Relaxed point defects in WN4Ge2 (P63/mmc)

Each is one defect in a periodic cell, named by the atoms that it adds and removes. Nearby atoms may have rearranged, and its site needn't be the most stable one. Unless it was free, the lattice is the bulk crystal's, which may come from another functional.

One N vacancy (Ge36N71W18, charge +1), loosely relaxed in r2SCAN+rVV10:
125
Lattice="8.9891 0 0 4.4946 7.7848 0 0 0 20.1341" pbc="T T T"
N 1.487 0.871 1.325
N 4.496 0.866 1.332
N 7.505 0.873 1.327
N 8.989 3.447 1.325
N 2.995 3.459 1.334
N 5.992 3.461 1.336
N 4.495 6.053 1.335
N 7.495 6.057 1.342
N 10.489 6.056 1.332
Ge 2.995 1.73 1.938
Ge 5.996 1.731 1.937
Ge 4.494 4.324 1.943
Ge 7.491 4.325 1.937
Ge 10.487 4.324 1.938
Ge 5.993 6.919 1.937
Ge 8.992 6.922 1.945
Ge 11.988 6.921 1.936
Ge 8.991 1.731 1.978
N 2.985 1.721 3.81
N 5.989 1.721 3.81
N 8.982 1.723 3.83
N 4.486 4.318 3.812
N 7.487 4.315 3.811
N 10.476 4.316 3.81
N 5.984 6.917 3.811
N 8.983 6.913 3.814
N 11.978 6.916 3.81
W 4.484 2.584 5.021
W 7.479 2.586 5.028
W 10.478 2.586 5.028
W 5.983 5.18 5.021
W 8.978 5.18 5.023
W 11.974 5.18 5.021
W 7.48 7.775 5.023
W 10.478 7.775 5.024
W 13.473 7.773 5.028
N 2.991 1.723 6.234
N 5.984 1.723 6.233
N 8.982 1.723 6.239
N 4.487 4.318 6.231
N 7.483 4.319 6.234
N 10.481 4.319 6.234
N 5.986 6.911 6.234
N 8.982 6.913 6.233
N 11.977 6.911 6.234
Ge 3 1.732 8.105
Ge 5.995 1.731 8.105
Ge 8.992 1.732 8.108
Ge 4.497 4.327 8.102
Ge 7.494 4.327 8.106
Ge 10.49 4.327 8.106
Ge 5.996 6.921 8.106
Ge 8.992 6.922 8.104
Ge 11.988 6.921 8.105
N 1.502 0.866 8.716
N 4.497 0.866 8.714
N 7.493 0.866 8.715
N 3 3.462 8.713
N 5.995 3.461 8.713
N 8.992 3.462 8.717
N 4.497 6.056 8.714
N 7.494 6.057 8.715
N 10.49 6.057 8.715
N 3.005 1.73 11.423
N 5.997 1.73 11.425
N 8.993 1.73 11.42
N 4.498 4.325 11.415
N 7.493 4.327 11.419
N 10.494 4.33 11.422
N 5.998 6.918 11.42
N 8.995 6.922 11.427
N 11.989 6.92 11.425
Ge 1.505 0.864 12.016
Ge 4.501 0.865 12.033
Ge 7.496 0.866 12.024
Ge 3.001 3.461 12.022
Ge 5.996 3.462 12.021
Ge 8.994 3.463 12.015
Ge 4.499 6.053 12.021
Ge 7.496 6.056 12.027
Ge 10.492 6.057 12.032
N 1.519 0.872 13.891
N 4.519 0.871 13.911
N 7.51 0.876 13.902
N 3.01 3.467 13.898
N 6.003 3.472 13.897
N 9.005 3.476 13.89
N 4.509 6.056 13.896
N 7.512 6.068 13.903
N 10.504 6.074 13.91
W 0.028 0.009 15.095
W 3.015 0.018 15.117
W 6.031 0.023 15.127
W 1.512 2.607 15.098
W 4.514 2.606 15.11
W 7.513 2.617 15.096
W 3.014 5.203 15.11
W 6.013 5.203 15.107
W 9.013 5.2 15.116
N 1.499 0.868 16.3
N 4.512 0.878 16.322
N 7.548 0.896 16.317
N 3 3.463 16.305
N 6.007 3.472 16.314
N 8.993 3.463 16.299
N 4.512 6.06 16.314
N 7.507 6.065 16.306
N 10.507 6.065 16.321
Ge 1.342 0.771 18.213
Ge 4.505 0.869 18.214
Ge 7.723 0.975 18.207
Ge 2.924 3.416 18.186
Ge 8.853 3.372 18.225
Ge 5.973 3.454 18.207
Ge 4.482 6.023 18.209
Ge 7.51 6.061 18.188
Ge 10.497 6.061 18.212
N 2.913 1.677 18.755
N 6.054 1.715 18.778
N 4.434 4.278 18.774
N 10.412 4.29 18.755
N 7.433 4.372 18.804
N 6.005 6.834 18.807
N 8.999 6.925 18.792
N 12.004 6.959 18.779

One W vacancy (Ge36N72W17, charge -4), loosely relaxed in r2SCAN+rVV10:
125
Lattice="8.9891 0 0 4.4946 7.7848 0 0 0 20.1341" pbc="T T T"
N 1.485 0.86 1.346
N 4.491 0.873 1.339
N 2.999 3.457 1.342
N 5.991 3.461 1.343
N 8.99 3.466 1.259
N 7.493 6.057 1.259
N 10.491 6.06 1.271
N 7.498 0.864 1.352
N 4.494 6.065 1.352
Ge 7.506 4.337 1.947
Ge 10.475 4.336 1.944
Ge 8.989 6.909 1.942
Ge 2.982 1.724 1.991
Ge 5.999 1.728 1.987
Ge 8.988 1.749 2.02
Ge 4.494 4.335 1.988
Ge 6.005 6.913 2.021
Ge 11.979 6.919 2.03
N 2.944 1.697 3.837
N 5.995 1.71 3.833
N 8.977 1.882 3.822
N 4.481 4.336 3.834
N 7.49 4.323 3.807
N 10.469 4.33 3.803
N 6.116 6.831 3.822
N 8.984 6.901 3.8
N 11.872 6.852 3.83
W 4.466 2.577 5.032
W 7.494 2.615 5.032
W 10.414 2.626 5.032
W 6.015 5.179 5.032
W 8.979 5.184 5.032
W 11.935 5.202 5.032
W 7.481 7.702 5.032
W 10.475 7.73 5.031
N 2.944 1.697 6.227
N 5.995 1.71 6.231
N 8.978 1.881 6.241
N 4.481 4.336 6.23
N 6.116 6.831 6.243
N 11.871 6.852 6.234
N 7.49 4.323 6.257
N 10.469 4.33 6.262
N 8.985 6.901 6.264
Ge 8.988 1.75 8.044
Ge 6.005 6.913 8.043
Ge 11.979 6.919 8.034
Ge 2.982 1.724 8.073
Ge 5.999 1.728 8.076
Ge 4.494 4.336 8.075
Ge 7.506 4.337 8.117
Ge 10.475 4.336 8.12
Ge 8.989 6.909 8.122
N 1.486 0.86 8.718
N 4.491 0.874 8.725
N 7.498 0.864 8.712
N 2.999 3.457 8.722
N 5.991 3.462 8.721
N 4.494 6.065 8.712
N 8.99 3.466 8.805
N 7.493 6.058 8.805
N 10.491 6.06 8.793
N 2.995 1.729 11.428
N 5.991 1.73 11.428
N 8.988 1.727 11.431
N 4.493 4.324 11.428
N 7.487 4.323 11.433
N 10.489 4.324 11.432
N 5.99 6.92 11.431
N 8.988 6.921 11.432
N 11.985 6.92 11.431
Ge 1.497 0.864 12.024
Ge 4.493 0.865 12.025
Ge 7.49 0.864 12.024
Ge 2.996 3.459 12.026
Ge 5.991 3.459 12.026
Ge 8.988 3.459 12.018
Ge 4.493 6.055 12.023
Ge 7.489 6.055 12.018
Ge 10.487 6.055 12.02
N 1.506 0.872 13.89
N 4.502 0.873 13.89
N 7.498 0.872 13.89
N 3.004 3.466 13.89
N 5.999 3.466 13.891
N 8.997 3.467 13.888
N 4.502 6.061 13.89
N 7.499 6.062 13.888
N 10.495 6.062 13.889
W 0.014 0.011 15.099
W 3.01 0.01 15.099
W 6.006 0.01 15.099
W 1.511 2.606 15.099
W 4.508 2.606 15.099
W 7.505 2.606 15.099
W 3.009 5.201 15.099
W 6.007 5.201 15.099
W 9.002 5.2 15.099
N 1.506 0.872 16.309
N 4.502 0.873 16.309
N 7.498 0.872 16.309
N 3.004 3.466 16.309
N 6 3.467 16.308
N 8.997 3.467 16.311
N 4.502 6.061 16.309
N 7.499 6.062 16.311
N 10.495 6.062 16.31
Ge 1.497 0.864 18.176
Ge 4.494 0.865 18.174
Ge 7.49 0.864 18.176
Ge 2.996 3.459 18.174
Ge 5.991 3.459 18.173
Ge 8.988 3.459 18.181
Ge 4.494 6.055 18.176
Ge 7.49 6.055 18.18
Ge 10.487 6.055 18.179
N 2.996 1.73 18.771
N 5.992 1.73 18.771
N 8.988 1.728 18.768
N 4.494 4.324 18.771
N 7.488 4.323 18.766
N 10.489 4.324 18.767
N 5.99 6.92 18.768
N 8.989 6.922 18.767
N 11.986 6.92 18.768

One W vacancy (Ge36N72W17, charge -2, atomic moments summing to 1.8 μB), loosely relaxed in r2SCAN+rVV10:
125
Lattice="8.9891 0 0 4.4946 7.7848 0 0 0 20.1341" pbc="T T T"
N 4.494 0.872 1.344
N 7.498 0.863 1.35
N 2.999 3.459 1.346
N 8.989 3.466 1.276
N 4.494 6.065 1.349
N 7.494 6.056 1.276
N 10.486 6.057 1.277
N 1.488 0.862 1.351
N 5.989 3.46 1.352
Ge 7.502 4.334 1.948
Ge 10.477 4.334 1.945
Ge 8.99 6.911 1.944
Ge 2.986 1.726 1.984
Ge 6.001 1.726 1.986
Ge 8.988 1.745 2.01
Ge 4.493 4.338 1.986
Ge 6.002 6.915 2.01
Ge 11.977 6.917 2.012
N 2.96 1.705 3.837
N 6.007 1.701 3.839
N 8.974 1.883 3.82
N 7.492 4.325 3.813
N 10.468 4.325 3.81
N 4.479 4.351 3.838
N 6.116 6.828 3.819
N 11.85 6.838 3.817
N 8.981 6.902 3.809
W 4.479 2.585 5.032
W 7.525 2.619 5.032
W 10.423 2.614 5.032
W 6.031 5.204 5.032
W 8.981 5.185 5.032
W 11.923 5.207 5.032
W 7.476 7.715 5.032
W 10.476 7.717 5.032
N 2.96 1.705 6.227
N 6.007 1.701 6.226
N 8.975 1.883 6.245
N 4.479 4.351 6.226
N 6.116 6.828 6.246
N 11.85 6.838 6.246
N 7.492 4.325 6.252
N 10.468 4.325 6.254
N 8.981 6.902 6.255
Ge 2.986 1.726 8.08
Ge 6.002 1.726 8.078
Ge 8.988 1.745 8.054
Ge 4.494 4.338 8.078
Ge 7.502 4.334 8.116
Ge 10.478 4.335 8.12
Ge 6.003 6.915 8.054
Ge 8.99 6.911 8.12
Ge 11.978 6.917 8.051
N 1.489 0.862 8.714
N 4.494 0.872 8.72
N 7.499 0.863 8.714
N 3 3.46 8.719
N 5.989 3.46 8.712
N 4.494 6.066 8.715
N 8.99 3.467 8.788
N 7.495 6.056 8.788
N 10.487 6.057 8.787
N 2.995 1.73 11.423
N 5.991 1.73 11.423
N 8.988 1.728 11.427
N 4.493 4.324 11.424
N 7.487 4.323 11.428
N 10.487 4.323 11.428
N 5.99 6.92 11.426
N 8.988 6.921 11.428
N 11.985 6.92 11.426
Ge 1.496 0.864 12.011
Ge 4.493 0.865 12.012
Ge 7.49 0.864 12.01
Ge 2.996 3.459 12.012
Ge 5.99 3.459 12.013
Ge 8.988 3.459 12.007
Ge 4.493 6.055 12.01
Ge 7.489 6.055 12.007
Ge 10.486 6.055 12.007
N 1.506 0.872 13.885
N 4.502 0.873 13.885
N 7.498 0.872 13.885
N 3.004 3.467 13.885
N 5.999 3.467 13.886
N 8.996 3.467 13.884
N 4.502 6.062 13.884
N 7.498 6.062 13.884
N 10.494 6.062 13.884
W 0.009 0.009 15.099
W 3.005 0.008 15.099
W 6.002 0.008 15.099
W 1.507 2.604 15.099
W 4.504 2.604 15.099
W 7.501 2.603 15.099
W 3.005 5.199 15.099
W 6.002 5.199 15.099
W 8.998 5.199 15.099
N 1.506 0.872 16.314
N 4.502 0.873 16.314
N 7.498 0.872 16.314
N 3.004 3.467 16.313
N 6 3.467 16.313
N 8.996 3.467 16.315
N 4.502 6.062 16.314
N 7.498 6.062 16.315
N 10.495 6.062 16.315
Ge 1.497 0.864 18.188
Ge 4.493 0.865 18.187
Ge 7.49 0.864 18.189
Ge 2.996 3.459 18.186
Ge 5.99 3.459 18.185
Ge 8.988 3.459 18.191
Ge 4.493 6.055 18.189
Ge 7.489 6.055 18.191
Ge 10.486 6.055 18.191
N 2.995 1.73 18.776
N 5.991 1.73 18.775
N 8.988 1.729 18.772
N 4.493 4.324 18.775
N 7.487 4.323 18.771
N 10.488 4.324 18.771
N 5.99 6.92 18.773
N 8.988 6.921 18.771
N 11.985 6.92 18.773

One W vacancy (Ge36N72W17, charge -1, atomic moments summing to 0.9 μB), loosely relaxed in r2SCAN+rVV10:
125
Lattice="8.9891 0 0 4.4946 7.7848 0 0 0 20.1341" pbc="T T T"
N 8.988 3.464 1.298
N 7.493 6.055 1.294
N 10.481 6.055 1.289
N 1.491 0.862 1.365
N 4.495 0.871 1.354
N 7.497 0.861 1.36
N 3 3.462 1.358
N 5.986 3.46 1.367
N 4.492 6.066 1.355
Ge 7.498 4.332 1.943
Ge 10.478 4.333 1.94
Ge 8.988 6.912 1.941
Ge 2.99 1.729 1.975
Ge 6.001 1.725 1.981
Ge 8.987 1.74 2
Ge 4.492 4.341 1.984
Ge 5.999 6.914 1.997
Ge 11.973 6.915 1.995
N 2.98 1.717 3.836
N 6.015 1.694 3.843
N 8.972 1.878 3.82
N 7.496 4.324 3.816
N 10.465 4.32 3.814
N 4.478 4.374 3.846
N 6.12 6.816 3.815
N 11.826 6.822 3.809
N 8.975 6.905 3.817
W 4.494 2.597 5.032
W 7.554 2.621 5.032
W 10.435 2.605 5.032
W 6.058 5.23 5.032
W 8.982 5.184 5.032
W 11.904 5.215 5.032
W 7.478 7.741 5.032
W 10.47 7.714 5.032
N 2.98 1.717 6.229
N 6.015 1.694 6.221
N 8.972 1.877 6.244
N 7.496 4.324 6.248
N 4.479 4.374 6.218
N 6.12 6.816 6.249
N 8.975 6.905 6.247
N 10.465 4.32 6.25
N 11.826 6.822 6.255
Ge 2.991 1.729 8.089
Ge 6.002 1.725 8.083
Ge 8.987 1.74 8.064
Ge 4.492 4.341 8.08
Ge 7.499 4.332 8.122
Ge 10.478 4.333 8.125
Ge 6 6.914 8.068
Ge 8.989 6.912 8.123
Ge 11.974 6.915 8.069
N 1.491 0.862 8.699
N 4.496 0.871 8.71
N 7.497 0.861 8.705
N 3.001 3.462 8.707
N 5.986 3.46 8.697
N 4.492 6.066 8.709
N 8.988 3.464 8.767
N 7.494 6.055 8.77
N 10.482 6.055 8.775
N 2.994 1.729 11.415
N 5.991 1.729 11.415
N 8.987 1.728 11.418
N 4.493 4.324 11.416
N 7.487 4.323 11.419
N 10.487 4.323 11.419
N 5.99 6.919 11.418
N 8.987 6.92 11.42
N 11.984 6.919 11.418
Ge 1.496 0.864 12.014
Ge 4.493 0.865 12.016
Ge 7.489 0.864 12.014
Ge 2.995 3.459 12.016
Ge 5.99 3.459 12.017
Ge 8.987 3.458 12.012
Ge 4.493 6.054 12.013
Ge 7.489 6.054 12.012
Ge 10.486 6.054 12.012
N 1.505 0.872 13.885
N 4.501 0.872 13.885
N 7.497 0.872 13.885
N 3.004 3.466 13.885
N 5.999 3.467 13.885
N 8.996 3.467 13.884
N 4.501 6.061 13.884
N 7.498 6.061 13.884
N 10.494 6.061 13.884
W 0.009 0.009 15.099
W 3.005 0.008 15.099
W 6.002 0.008 15.099
W 1.507 2.604 15.099
W 4.503 2.604 15.099
W 7.5 2.603 15.099
W 3.005 5.199 15.099
W 6.002 5.199 15.099
W 8.998 5.198 15.099
N 1.506 0.872 16.314
N 4.501 0.873 16.313
N 7.498 0.872 16.314
N 3.004 3.466 16.313
N 5.999 3.467 16.313
N 8.996 3.467 16.315
N 4.502 6.062 16.314
N 7.498 6.062 16.315
N 10.494 6.062 16.315
Ge 1.496 0.864 18.184
Ge 4.493 0.865 18.183
Ge 7.489 0.864 18.185
Ge 2.995 3.459 18.183
Ge 5.99 3.459 18.182
Ge 8.987 3.459 18.186
Ge 4.493 6.055 18.185
Ge 7.489 6.054 18.187
Ge 10.486 6.054 18.187
N 2.994 1.73 18.784
N 5.991 1.73 18.783
N 8.987 1.729 18.781
N 4.493 4.324 18.783
N 7.488 4.323 18.78
N 10.487 4.323 18.78
N 5.99 6.92 18.781
N 8.987 6.921 18.779
N 11.984 6.92 18.78

One interstitial N atom (Ge36N73W18, charge +1), loosely relaxed in r2SCAN+rVV10:
127
Lattice="8.9891 0 0 4.4946 7.7848 0 0 0 20.1341" pbc="T T T"
Ge 8.992 1.779 0.792
N 1.616 0.912 1.044
N 7.377 0.915 1.048
N 4.495 0.92 1.405
N 3.004 3.538 1.376
N 5.985 3.538 1.371
N 8.991 3.517 1.36
N 7.454 6.138 1.44
N 4.494 6.163 1.418
N 10.524 6.136 1.451
Ge 2.975 1.795 1.929
Ge 6.015 1.796 1.928
Ge 4.495 4.424 1.98
Ge 7.486 4.383 1.985
Ge 10.493 4.381 1.991
Ge 8.989 6.969 1.99
Ge 5.943 7.105 2.042
Ge 12.036 7.105 2.043
N 8.992 0.627 3.089
N 2.948 1.667 3.819
N 6.025 1.667 3.819
N 8.984 1.721 3.879
N 4.487 4.3 3.854
N 7.497 4.279 3.86
N 10.464 4.279 3.866
N 6.08 6.796 3.911
N 11.883 6.799 3.907
N 8.978 6.884 3.876
W 4.485 2.536 5.034
W 1.49 2.551 5.07
W 7.477 2.557 5.067
W 6.011 5.119 5.08
W 8.977 5.142 5.082
W 11.945 5.123 5.08
W 4.485 7.711 5.052
W 7.497 7.726 5.081
W 10.459 7.721 5.079
N 2.99 1.688 6.267
N 5.986 1.682 6.265
N 8.98 1.681 6.29
N 4.486 4.269 6.27
N 7.487 4.273 6.297
N 10.468 4.273 6.293
N 5.996 6.858 6.286
N 8.978 6.877 6.3
N 11.968 6.858 6.284
Ge 2.998 1.7 8.14
Ge 5.994 1.699 8.139
Ge 4.496 4.29 8.141
Ge 8.99 1.698 8.158
Ge 7.493 4.291 8.167
Ge 10.488 4.29 8.164
Ge 5.994 6.888 8.161
Ge 8.99 6.892 8.167
Ge 11.988 6.887 8.16
N 4.496 0.842 8.749
N 1.504 0.835 8.754
N 7.488 0.834 8.755
N 3 3.427 8.753
N 5.991 3.425 8.753
N 8.991 3.426 8.768
N 4.496 6.017 8.755
N 7.491 6.023 8.761
N 10.49 6.023 8.756
N 2.996 1.739 11.419
N 5.991 1.739 11.42
N 8.989 1.74 11.423
N 4.494 4.336 11.412
N 7.49 4.337 11.418
N 10.486 4.338 11.417
N 5.993 6.931 11.417
N 8.988 6.931 11.415
N 11.983 6.931 11.417
Ge 1.499 0.875 12.024
Ge 4.494 0.875 12.025
Ge 7.489 0.875 12.023
Ge 2.997 3.471 12.016
Ge 5.991 3.471 12.016
Ge 8.988 3.471 12.021
Ge 4.494 6.065 12.017
Ge 7.491 6.067 12.024
Ge 10.486 6.067 12.024
N 1.51 0.894 13.894
N 4.503 0.889 13.896
N 7.497 0.893 13.894
N 3.005 3.49 13.886
N 6.002 3.491 13.886
N 8.998 3.492 13.891
N 4.503 6.087 13.886
N 7.504 6.088 13.895
N 10.491 6.089 13.894
W 3.007 0.033 15.114
W 6.003 0.034 15.113
W 9.001 0.034 15.1
W 4.506 2.629 15.1
W 7.5 2.629 15.097
W 10.499 2.629 15.098
W 6.004 5.225 15.099
W 9.001 5.225 15.11
W 11.995 5.225 15.098
N 1.483 0.912 16.329
N 4.503 0.899 16.32
N 7.523 0.913 16.327
N 3.005 3.499 16.308
N 6.002 3.499 16.308
N 8.997 3.469 16.317
N 4.503 6.086 16.306
N 7.498 6.084 16.326
N 10.497 6.084 16.325
Ge 1.534 0.883 18.181
Ge 4.493 0.899 18.184
Ge 7.452 0.884 18.176
Ge 3.003 3.505 18.166
Ge 5.984 3.506 18.167
Ge 8.987 3.538 18.153
Ge 4.493 6.085 18.163
Ge 7.491 6.091 18.196
Ge 10.484 6.092 18.194
N 3.002 1.781 18.773
N 5.984 1.781 18.771
N 4.493 4.366 18.792
N 7.488 4.354 18.802
N 10.488 4.354 18.797
N 5.982 6.949 18.785
N 8.988 6.957 18.807
N 11.992 6.95 18.78
N 8.987 1.779 18.897

One interstitial N atom (Ge36N73W18, charge -1), loosely relaxed in r2SCAN+rVV10:
127
Lattice="8.9891 0 0 4.4946 7.7848 0 0 0 20.1341" pbc="T T T"
N 1.552 0.85 0.623
Ge 8.9 1.786 1.015
N 7.289 0.895 1.222
N 8.867 3.628 1.217
N 2.882 3.509 1.407
N 5.892 3.522 1.373
N 4.398 6.138 1.398
N 10.384 6.118 1.447
N 4.315 0.951 1.466
N 7.335 6.174 1.456
Ge 2.695 1.763 2.005
Ge 5.867 1.788 1.972
Ge 4.393 4.389 1.987
Ge 7.382 4.41 1.97
Ge 10.367 4.365 2.002
Ge 8.867 6.995 2.017
Ge 11.894 7.01 2.001
Ge 5.819 7.168 2.008
N 9.666 1.335 2.674
N 5.998 1.719 3.845
N 7.494 4.307 3.844
N 9.156 1.614 3.921
N 2.98 1.73 3.913
N 4.473 4.326 3.859
N 10.451 4.294 3.878
N 5.973 6.907 3.913
N 8.963 6.92 3.89
N 11.983 6.946 3.878
W 7.513 2.569 5.048
W 4.498 2.581 5.073
W 5.992 5.168 5.075
W 8.977 5.175 5.083
W 11.965 5.184 5.075
W 7.483 7.772 5.117
W 10.478 7.778 5.082
W 1.53 2.581 5.156
W 4.51 7.735 5.152
N 3.031 1.719 6.338
N 6.012 1.722 6.28
N 8.995 1.712 6.319
N 4.489 4.315 6.286
N 7.491 4.292 6.28
N 10.483 4.341 6.315
N 6.01 6.875 6.338
N 8.992 6.904 6.309
N 11.957 6.896 6.313
Ge 6.013 1.722 8.143
Ge 4.508 4.318 8.146
Ge 7.508 4.313 8.143
Ge 3.021 1.724 8.193
Ge 9.007 1.721 8.175
Ge 10.503 4.325 8.175
Ge 6.012 6.904 8.193
Ge 9.009 6.91 8.169
Ge 11.995 6.909 8.173
N 1.517 0.855 8.784
N 4.525 0.855 8.782
N 7.504 0.858 8.775
N 3.014 3.46 8.783
N 6.007 3.452 8.756
N 9.003 3.454 8.775
N 4.504 6.042 8.78
N 7.516 6.034 8.783
N 10.501 6.049 8.804
N 3.024 1.713 11.387
N 6.02 1.712 11.396
N 9.017 1.714 11.392
N 4.521 4.31 11.391
N 7.52 4.31 11.398
N 10.513 4.307 11.392
N 6.021 6.904 11.387
N 9.013 6.906 11.391
N 12.014 6.906 11.392
Ge 1.527 0.848 11.996
Ge 4.521 0.849 12.002
Ge 7.519 0.85 12.003
Ge 3.023 3.443 11.997
Ge 6.02 3.444 11.991
Ge 9.017 3.443 12.005
Ge 4.523 6.04 11.997
Ge 7.518 6.04 12.003
Ge 10.513 6.04 11.986
N 1.539 0.856 13.859
N 4.526 0.855 13.863
N 7.538 0.86 13.863
N 3.03 3.444 13.857
N 9.03 3.444 13.865
N 6.031 3.452 13.853
N 10.523 6.05 13.851
N 4.539 6.054 13.856
N 7.526 6.053 13.864
W 0.067 0.009 15.087
W 3.013 0.008 15.095
W 1.539 2.558 15.088
W 4.536 2.59 15.064
W 7.53 2.591 15.068
W 3.033 5.188 15.059
W 6.033 5.182 15.065
W 9.035 5.185 15.07
W 10.531 7.776 15.068
N 1.526 0.862 16.349
N 4.54 0.856 16.271
N 7.547 0.867 16.282
N 9.027 3.433 16.285
N 3.036 3.459 16.264
N 6.027 3.455 16.28
N 4.528 6.044 16.264
N 7.533 6.042 16.273
N 10.528 6.047 16.289
Ge 7.51 0.847 18.123
Ge 4.537 0.85 18.119
Ge 3.026 3.455 18.109
Ge 6.009 3.454 18.148
Ge 9.016 3.456 18.127
Ge 4.515 6.036 18.109
Ge 7.528 6.031 18.121
Ge 10.513 6.043 18.162
N 6.027 1.72 18.732
N 3.115 1.769 18.733
N 4.509 4.32 18.742
N 7.52 4.307 18.738
N 10.516 4.302 18.746
N 6.02 6.8 18.736
N 12.021 6.911 18.744
Ge 1.586 0.816 18.839
N 9.01 6.912 18.755
N 8.938 1.76 18.902

One interstitial N atom (Ge36N73W18, charge -3), loosely relaxed in r2SCAN+rVV10:
127
Lattice="8.9891 0 0 4.4946 7.7848 0 0 0 20.1341" pbc="T T T"
Ge 9.064 1.633 1.39
N 9.029 3.472 1.429
N 4.54 0.865 1.503
N 3.044 3.457 1.491
N 6.024 3.454 1.498
N 7.53 6.018 1.487
N 10.521 6.027 1.491
N 4.53 6.068 1.497
N 7.406 0.841 1.591
N 1.67 0.84 1.732
Ge 4.532 4.341 2.086
Ge 7.547 4.286 2.087
Ge 10.511 4.291 2.083
Ge 6.048 6.899 2.111
Ge 9.022 6.908 2.066
Ge 12.007 6.908 2.109
Ge 5.996 1.746 2.164
Ge 3.095 1.753 2.171
N 9.006 1.714 3.939
N 10.507 4.299 3.948
N 9.01 6.91 3.945
N 3.057 1.742 4.012
N 5.994 1.734 4.003
N 4.516 4.305 3.962
N 7.517 4.3 3.952
N 6.018 6.879 3.973
N 12.004 6.897 3.966
W 0.021 0.009 5.151
W 1.494 2.564 5.16
W 4.517 2.593 5.21
W 7.539 2.563 5.163
W 3.016 5.17 5.17
W 6.012 5.167 5.174
W 9.01 5.173 5.156
W 7.513 7.768 5.172
W 10.504 7.768 5.172
N 3.008 1.714 6.394
N 6.026 1.712 6.393
N 9.011 1.711 6.393
N 4.513 4.325 6.395
N 7.524 4.308 6.371
N 10.498 4.307 6.37
N 6.013 6.909 6.375
N 9.009 6.9 6.374
N 12.007 6.91 6.374
Ge 3.014 1.725 8.243
Ge 6.015 1.725 8.242
Ge 9.011 1.724 8.248
Ge 4.515 4.325 8.248
Ge 7.513 4.321 8.222
Ge 10.507 4.32 8.222
Ge 6.013 6.918 8.226
Ge 9.009 6.916 8.229
Ge 12.007 6.917 8.227
N 1.519 0.857 8.834
N 4.515 0.859 8.825
N 7.511 0.858 8.836
N 3.014 3.459 8.824
N 6.017 3.459 8.822
N 9.009 3.46 8.824
N 4.516 6.057 8.825
N 7.511 6.05 8.818
N 10.507 6.051 8.815
N 2.977 1.726 11.296
N 5.966 1.731 11.279
N 8.982 1.726 11.262
N 4.478 4.321 11.304
N 7.47 4.321 11.294
N 10.478 4.317 11.281
N 5.97 6.918 11.293
N 8.971 6.919 11.298
N 11.978 6.906 11.264
Ge 1.478 0.861 11.924
Ge 4.475 0.864 11.926
Ge 7.477 0.859 11.866
Ge 2.979 3.454 11.925
Ge 5.976 3.454 11.926
Ge 8.975 3.452 11.896
Ge 10.477 6.05 11.892
Ge 4.477 6.052 11.929
Ge 7.469 6.053 11.91
N 7.476 0.865 13.702
N 8.977 3.461 13.731
N 7.451 6.076 13.748
N 10.495 6.063 13.728
N 1.477 0.869 13.767
N 4.467 0.888 13.764
N 2.987 3.458 13.769
N 5.97 3.46 13.768
N 4.481 6.061 13.772
W 5.991 0.017 14.939
W 7.476 2.569 14.95
W 8.976 5.228 14.911
W 2.971 0.016 14.987
W 8.951 0.029 14.986
W 4.483 2.603 14.991
W 10.474 2.594 14.976
W 5.977 5.194 14.985
W 11.974 5.196 14.972
N 7.41 0.833 16.082
N 8.977 3.575 16.08
N 1.514 0.856 16.208
N 4.494 0.875 16.208
N 5.996 3.438 16.205
N 2.974 3.463 16.196
N 4.46 6.062 16.194
N 7.495 6.053 16.16
N 10.462 6.068 16.154
N 8.7 1.732 17.732
Ge 8.939 3.48 17.925
Ge 7.456 6.048 18.019
Ge 10.452 6.062 18.015
Ge 4.46 0.862 18.084
Ge 2.954 3.433 18.069
Ge 5.988 3.407 18.077
Ge 4.45 6.045 18.061
Ge 1.293 0.907 18.308
N 10.434 4.318 18.637
N 5.972 6.863 18.607
N 2.938 1.717 18.709
N 4.471 4.293 18.657
N 7.472 4.323 18.661
N 11.922 6.845 18.709
N 8.952 6.904 18.664
N 5.924 1.724 18.831
Ge 7.584 0.888 18.93
N 9.128 0.862 19.927
